Relaxed structures: AlP/Al0.5Ga0.5As0.75Sb0.25 on GaAs(001)

Each layer is strained to the substrate's lattice, and an alloy is one quasirandom cell.

A superlattice of the two layers (Al36As19Ga12P24Sb5), relaxed in r2SCAN:
96
Lattice="7.9917 0 0 0 7.9917 0 0 0 33.4873" pbc="T T T"
Al 7.985 0.001 0.583
Al 0.013 3.995 0.617
Al 3.979 4.008 0.637
Al 3.998 7.982 0.602
P 5.996 4.002 1.932
P 1.991 7.988 1.919
P 5.996 7.988 1.923
P 1.991 4 1.96
Al 5.994 1.997 3.249
Al 1.995 1.99 3.256
Al 1.992 6.003 3.264
Al 5.996 5.996 3.257
P 3.996 1.996 4.573
P 7.988 1.996 4.577
P 3.996 5.998 4.577
P 7.988 5.998 4.585
Al 3.996 0.001 5.899
Al 7.989 0.003 5.903
Al 3.995 3.996 5.896
Al 7.99 3.995 5.9
P 1.998 0.002 7.221
P 5.992 0.001 7.221
P 1.998 3.996 7.222
P 5.992 3.996 7.222
Al 1.998 1.998 8.545
Al 5.993 1.996 8.542
Al 1.998 5.995 8.544
Al 5.993 5.997 8.541
P 3.998 1.994 9.865
P 7.99 1.994 9.864
P 3.998 5.998 9.864
P 7.99 5.998 9.865
Al 0.001 0.001 11.196
Al 3.996 0 11.194
Al 4.003 3.996 11.177
Al 7.985 3.995 11.177
P 2 0 12.524
P 5.993 0.001 12.521
P 1.999 3.995 12.477
P 5.994 3.995 12.51
Al 2.001 2.024 13.82
Al 5.993 2.002 13.84
Al 2 5.967 13.817
Al 5.993 5.99 13.837
P 0.011 5.971 15.144
P 0.012 2.02 15.152
P 3.987 2.02 15.154
P 3.987 5.97 15.15
Al 0.086 7.987 16.426
Al 3.914 7.988 16.433
Ga 4.005 3.998 16.532
Al 7.988 4.001 16.514
As 1.996 0 17.927
As 1.993 3.996 17.929
As 6.005 3.995 17.985
Sb 5.999 7.981 17.982
Al 1.988 2.002 19.345
Ga 2.003 5.987 19.356
Ga 6.002 2.077 19.498
Ga 5.996 5.903 19.513
As 3.941 2.012 20.814
As 0.057 2.015 20.86
As 0.06 5.977 20.862
As 3.945 5.978 20.861
Al 0.109 -0.001 22.274
Ga 3.923 0.024 22.252
Ga 0.107 3.998 22.304
Ga 3.901 3.97 22.264
As 2.022 0.023 23.799
Sb 5.987 0.027 23.815
As 2.024 3.971 23.795
Sb 5.979 3.967 23.813
Al 2.085 5.977 25.177
Al 2.012 2.015 25.276
Ga 5.879 5.993 25.397
Al 5.995 1.996 25.514
As 0.076 2.029 26.819
As 3.931 2.016 26.824
Sb 0.047 5.978 26.806
As 3.909 5.972 26.815
Al 3.869 7.989 28.211
Al 0.138 0.104 28.3
Ga 3.96 3.995 28.307
Al 0.018 3.908 28.388
Sb 5.975 0.012 29.743
As 2.03 0.021 29.812
As 2.009 3.977 29.804
As 5.969 3.971 29.761
Ga 1.998 5.987 31.217
Al 2.019 2.005 31.251
Ga 5.957 2.073 31.297
Ga 5.991 5.907 31.258
As 0.007 2.017 32.666
As 3.974 2.017 32.719
As 0.008 5.975 32.664
As 3.985 5.976 32.67
